Relaxed structures: amorphous Co40B26Fe20Si14

A learned potential made each cell by melting and quenching, and DFT then relaxed it at 0 K.

A cell of the glass, with its volume free (26 B, 40 Co, 20 Fe and 14 Si atoms), relaxed in r2SCAN:
100
Lattice="9.8671 0 0 0 9.8671 0 0 0 9.8671" pbc="T T T"
Fe 5.894 9.521 0.13
Co 9.644 1.555 0.239
Fe 3.434 8.887 0.247
B 1.851 2.182 0.293
Si 0.853 8.952 0.308
Co 8.413 8.837 0.525
Co 3.829 1.397 0.572
Fe 7.369 3.165 0.598
B 7.898 6.826 0.591
Co 3.653 4.816 0.726
B 6.519 7.718 0.954
Co 8.966 5.28 1.195
Fe 6.099 5.518 1.29
B 3.447 6.673 1.313
Si 7.689 1.064 1.455
Si 1.5 5.493 1.615
Co 1.803 0.685 1.744
Fe 5.221 3.188 1.721
B 4.831 0.046 1.787
Si 9.489 3.222 1.757
Co 1.973 7.839 1.888
Fe 2.635 3.06 2.003
Si 9.556 7.35 2.135
Co 4.805 7.872 2.135
B 7.57 4.392 2.318
Co 9.607 9.615 2.372
B 3.764 1.28 2.541
Co 6.871 9.166 2.515
B 3.137 9.301 2.647
Co 7.436 6.636 2.832
Co 7.57 2.607 3.175
Co 3.577 5.179 3.165
Co 0.365 2.07 3.448
B 6.353 1.072 3.494
B 5.43 6.334 3.483
Co 9.083 4.607 3.748
Co 1.116 6.37 3.697
Co 4.707 9.763 3.784
Si 1.543 3.983 3.898
Co 6.295 4.561 3.908
Si 8.438 0.705 4.012
Co 4.786 2.468 3.955
Fe 3.43 7.504 4.033
B 5.814 7.982 4.026
Co 1.462 9.069 4.063
Fe 2.569 1.429 4.325
Co 8.976 8.152 4.376
B 9.291 6.302 4.807
B 0.517 0.784 5.007
B 2.609 5.765 5.047
Co 6.821 9.472 4.983
Fe 7.071 6.673 5.173
Fe 4.703 5.746 5.296
Si 8.608 3.11 5.374
Fe 6.646 2.053 5.454
Co 3.178 3.756 5.517
B 5.211 3.753 5.474
B 3.094 8.861 5.593
Si 4.632 0.786 5.805
Co 0.786 5.051 5.762
B 8.456 5.133 5.763
Co 0.856 2.562 5.909
Fe 1.389 7.471 5.944
B 0.094 9.108 5.864
B 3.457 7.127 6.093
Co 4.973 8.421 6.068
Co 1.81 0.161 6.427
Co 8.779 0.846 6.363
Co 6.74 4.433 6.609
Si 7.875 8.549 6.647
Co 9.129 6.698 6.903
Si 2.755 2.046 7.011
Co 4.973 2.592 7.115
B 4.592 4.516 7.128
Fe 2.815 5.563 7.153
B 7.181 6.337 7.202
B 1.537 3.932 7.438
Fe 6.366 0.352 7.451
Co 9.342 4.184 7.549
Co 5.237 6.464 7.475
B 0.923 5.714 7.79
Co 3.037 8.146 7.784
Fe 0.255 8.813 7.938
Si 0.238 1.969 7.972
Fe 7.547 2.602 8.001
Co 4.097 0.369 8.073
B 5.154 8.47 8.212
Si 8.226 0.284 8.657
B 4.006 5.37 8.697
Co 7.109 7.738 8.658
Fe 3.22 3.299 8.837
Co 1.908 0.66 8.913
Fe 7.665 5.289 8.925
Co 5.622 4.236 8.982
Si 5.593 1.957 9.243
Fe 2.248 6.555 9.338
Fe 9.721 6.764 9.293
B 8.998 3.628 9.46
Co 4.834 6.974 9.71
Co 1.041 4.033 9.753

A cell of the glass, with its volume free (26 B, 40 Co, 20 Fe and 14 Si atoms), relaxed in r2SCAN:
100
Lattice="9.856 0 0 0 9.856 0 0 0 9.856" pbc="T T T"
Co 5.616 4.388 0.158
Co 8.95 8.129 0.228
B 9.616 6.281 0.46
Fe 1.649 7.962 0.495
Co 6.53 8.515 0.696
Fe 0.62 0.447 0.753
Si 4.88 0.217 0.899
B 2.477 3.582 0.902
B 8.245 0.056 1.064
Fe 8.261 2.082 1.13
Co 1.595 5.486 1.122
B 6.104 6.337 1.17
B 4.148 3.651 1.444
Co 3.982 8.018 1.395
Co 0.86 2.732 1.515
Fe 2.981 1.63 1.79
Fe 5.682 2.331 1.843
Co 7.326 4.181 1.938
Si 9.471 4.746 2.026
Co 7.978 6.61 1.972
Co 4.485 5.614 2.111
B 8.023 8.572 2.087
Fe 0.189 7.684 2.477
Fe 6.768 0.352 2.558
Co 2.184 9.265 2.588
Si 2.493 6.714 2.773
Co 5.929 7.81 2.798
Co 9.338 0.235 2.929
Co 2.662 4.037 2.88
B 6.377 5.817 2.906
B 1.137 1.363 3.024
B 4.205 2.832 3.181
B 7.205 2.536 3.256
Si 4.406 9.728 3.343
Co 9.194 2.924 3.416
Co 0.782 5.477 3.713
Co 5.86 4.158 3.943
Fe 7.941 8.231 4.047
Fe 8.169 5.255 4.127
B 4.193 5.363 4.065
Fe 4.095 7.489 4.21
B 1.239 0.013 4.284
Co 2.848 1.388 4.262
Co 5.495 1.709 4.372
B 9.507 6.997 4.507
Si 7.738 0.702 4.586
Co 1.506 7.84 4.584
B 5.921 8.742 4.608
Si 1.515 3.578 4.864
Co 6.359 6.596 4.879
Co 3.753 3.526 5.056
Fe 0.265 1.575 5.215
B 9.333 3.873 5.202
Fe 2.617 5.86 5.297
Co 7.636 2.842 5.456
Fe 9.564 8.976 5.682
B 6.752 4.697 5.775
B 8.236 7.01 5.751
Co 4.49 9.609 5.774
B 5.629 3.204 5.882
B 4.216 1.761 5.988
Fe 0.148 5.668 6.021
B 3.16 7.981 5.987
Fe 4.803 5.3 6.124
Co 1.99 9.694 6.295
Co 7.067 8.841 6.375
Co 2.311 2.143 6.607
Si 8.421 0.979 6.798
Si 5.062 7.695 6.82
Si 1.423 7.447 6.904
Fe 6.099 1.378 7.053
Fe 0.284 3.434 7.066
Si 2.456 4.463 7.208
Co 6.824 6.279 7.188
B 3.829 1.004 7.551
Co 4.302 3.196 7.559
Fe 6.49 3.912 7.714
Co 3.327 6.582 7.704
Fe 9.08 7.238 7.742
Si 8.6 4.928 7.78
Co 0.498 1.199 7.895
B 4.963 5.186 8.198
Co 8.31 2.574 8.372
Si 7.022 8.027 8.53
Si 0.502 9.013 8.499
Co 5.123 9.514 8.522
Co 1.074 5.785 8.594
Co 7.943 0.215 8.899
Co 2.62 0.153 9.022
Co 1.872 2.869 8.955
B 3.541 8.184 9.174
Co 5.146 6.849 9.298
Si 6.416 1.975 9.429
Co 3.385 4.726 9.44
Fe 4.119 2.135 9.609
B 0.041 2.233 9.562
Co 7.593 5.942 9.593
B 7.515 3.873 9.707
Co 9.519 4.208 9.736
B 3.03 6.606 9.778

A cell of the glass, with its volume free (26 B, 40 Co, 20 Fe and 14 Si atoms), relaxed in r2SCAN:
100
Lattice="9.895 0 0 0 9.895 0 0 0 9.895" pbc="T T T"
B 4.774 7.806 0.045
B 5.88 4.084 0.103
B 9.686 5.857 0.217
B 2.124 7.733 0.229
B 5.815 9.295 0.201
Co 9.106 1.406 0.393
Si 5.627 1.525 0.486
Co 5.474 5.969 0.612
Co 9.747 3.879 0.915
Si 7.827 6.804 0.906
Co 3.937 9.477 0.879
Co 7.276 3.015 0.997
Fe 0.145 7.766 1.032
B 3.683 5.298 1.231
Fe 1.63 5.676 1.151
Si 2.274 0.98 1.29
Fe 2.515 3.386 1.425
B 2.016 8.799 1.604
Fe 7.384 0.276 1.724
B 0.637 2.221 1.674
Co 3.447 7.252 1.742
Co 6.007 7.991 1.718
Fe 5.121 3.903 2.024
Fe 0.035 9.872 2.073
B 8.33 4.293 2.216
B 5.269 9.75 2.271
Co 4.201 1.663 2.376
Co 9.425 5.911 2.409
B 4.918 6.058 2.532
Co 8.811 2.278 2.703
B 6.265 2.099 2.76
Co 6.92 5.734 2.793
Co 8.399 8.179 3.02
B 6.95 3.688 3.114
Co 3.169 5.033 3.172
Co 1.216 7.85 3.217
Co 3.292 9.323 3.208
Co 0.893 3.78 3.283
Co 1.461 1.407 3.372
B 2.89 3.017 3.554
Si 5.05 7.964 3.734
Co 5.824 0.489 4.039
Si 8.237 0.411 4.079
B 8.235 6.499 4.096
Si 1.069 5.831 4.159
Fe 4.885 3.084 4.343
Fe 8.598 4.507 4.272
B 9.854 8.894 4.296
Si 3.646 1.137 4.626
Fe 5.031 5.73 4.566
Co 7.252 2.469 4.685
Si 9.602 2.481 4.852
B 6.593 4.42 4.898
Fe 3.005 7.112 4.889
Si 1.948 9.323 5.011
B 8.659 7.913 5.095
Co 6.675 7.704 5.284
Co 2.036 2.442 5.396
Si 3.044 4.496 5.358
Co 0.122 0.426 5.737
Fe 4.231 9.04 5.742
Co 0.524 4.453 5.972
Fe 0.637 7.605 5.971
B 6.424 5.699 6.106
Co 8.482 6.197 6.078
Co 7.431 0.588 6.234
B 6.446 2.356 6.499
Co 5.15 3.986 6.51
Fe 7.752 4.032 6.766
Fe 4.558 1.466 6.855
Fe 4.67 6.867 6.881
Fe 2.263 5.94 6.973
Si 6.143 8.937 7.08
Si 0.604 2.488 7.153
Co 8.521 8.422 7.204
Co 2.203 0.596 7.255
B 0.115 5.932 7.265
B 6.997 6.856 7.282
Si 2.604 8.197 7.43
Fe 2.868 3.301 7.474
B 7.758 1.897 7.648
B 0.622 9.071 7.586
B 3.949 5.096 7.769
Co 9.395 0.779 8.03
Co 5.994 5.352 8.284
Co 4.418 9.111 8.418
Co 6.205 2.766 8.526
Co 0.938 4.656 8.64
Co 8.44 5.892 8.597
Co 0.784 7.237 8.639
Co 8.891 3.184 8.678
Co 7.036 0.355 8.823
Co 6.649 7.736 9.057
Fe 3.622 1.523 9.221
Co 3.403 6.53 9.173
B 7.436 4.335 9.283
Fe 1.357 2.3 9.374
Fe 3.91 4.014 9.491
Si 8.848 8.991 9.504
Co 1.381 9.545 9.549

A cell of the glass, with its volume free (26 B, 40 Co, 20 Fe and 14 Si atoms), relaxed in r2SCAN:
100
Lattice="9.8841 0 0 0 9.8841 0 0 0 9.8841" pbc="T T T"
Co 0.927 7.987 0.036
Co 1.86 5.603 0.052
Si 2.446 9.673 0.308
Fe 4.496 8.043 0.436
B 1.382 1.723 0.598
Si 7.742 2.977 0.585
Co 9.671 4.359 0.634
Fe 7.469 5.591 0.599
Fe 3.634 2.099 0.708
B 3.95 4.267 0.913
Fe 5.81 1.603 1.334
Co 8.616 7.523 1.297
B 0.59 6.521 1.407
B 6.436 7.385 1.363
B 5.962 9.267 1.433
Co 4.943 5.919 1.481
Fe 7.991 0.253 1.555
Fe 1.959 3.521 1.624
Si 0.306 9.513 1.559
Co 2.628 7.299 1.737
B 2.969 5.388 1.818
Co 9.673 2.107 2.002
Fe 5.856 3.817 2.06
Fe 3.967 9.785 2.055
B 9.205 5.708 2.346
Co 1.959 1.01 2.404
B 7.487 2.107 2.525
Co 8.107 3.997 2.619
B 0.193 4.03 2.694
Co 5.03 7.839 3.059
Si 4.179 1.942 3.243
Co 1.564 5.437 3.177
Co 7.115 6.235 3.166
Co 0.369 7.556 3.179
Si 7.555 8.469 3.227
Co 6.037 0.278 3.307
Co 3.827 4.314 3.266
B 5.12 5.859 3.453
B 7.891 0.854 3.607
Si 2.611 8.452 3.639
Fe 9.664 9.834 3.773
Fe 1.445 2.877 4.01
Co 6.279 2.705 4.126
B 4.425 9.516 4.153
Co 9.278 5.031 4.415
Fe 8.951 2.386 4.589
Fe 2.612 0.743 4.661
Fe 3.469 6.255 4.859
Co 5.673 5.061 5.096
Fe 8.717 7.518 5.066
B 7.538 5.791 5.202
Si 1.01 6.52 5.172
B 0.661 0.785 5.282
Co 3.637 3.02 5.25
Co 6.113 7.434 5.332
Co 7.489 9.648 5.28
Co 1.391 8.627 5.523
Co 4.959 0.967 5.568
Co 1.808 4.553 5.773
Fe 3.877 8.465 5.828
B 9.385 9.307 5.849
B 5.543 3.25 5.964
B 9.766 3.839 6.023
Si 7.085 1.774 6.088
Co 7.643 4.014 6.165
Fe 1.068 2.236 6.487
B 3.159 1.489 6.586
B 4.642 6.555 6.611
Fe 9.246 5.842 6.753
Co 4.145 4.666 6.957
B 2.715 3.183 7.188
Si 7.523 8.124 7.163
B 4.208 0.148 7.303
Co 8.789 0.666 7.309
B 9.08 2.76 7.254
Si 1.083 0.118 7.367
Fe 2.215 6.47 7.38
Co 6.275 0.177 7.484
B 6.064 3.988 7.501
Co 9.774 8.07 7.492
Co 6.435 5.939 7.677
Fe 4.749 2.311 7.785
Co 5.151 8.028 7.844
Co 0.702 4.21 8.041
Co 2.787 8.754 8.122
Co 7.329 2.549 8.201
Co 2.438 1.444 8.541
Si 8.179 4.537 8.458
Co 4.138 6.032 8.871
Co 3.108 3.817 9.023
Si 9.703 6.269 9.073
Co 9.609 2.006 9.244
Si 9.006 9.224 9.293
Fe 4.696 0.26 9.365
Si 7.041 0.826 9.441
Co 5.625 4.151 9.506
B 2.748 7.318 9.509
B 1.304 3.228 9.624
B 5.906 6.638 9.567
Co 6.885 8.464 9.597
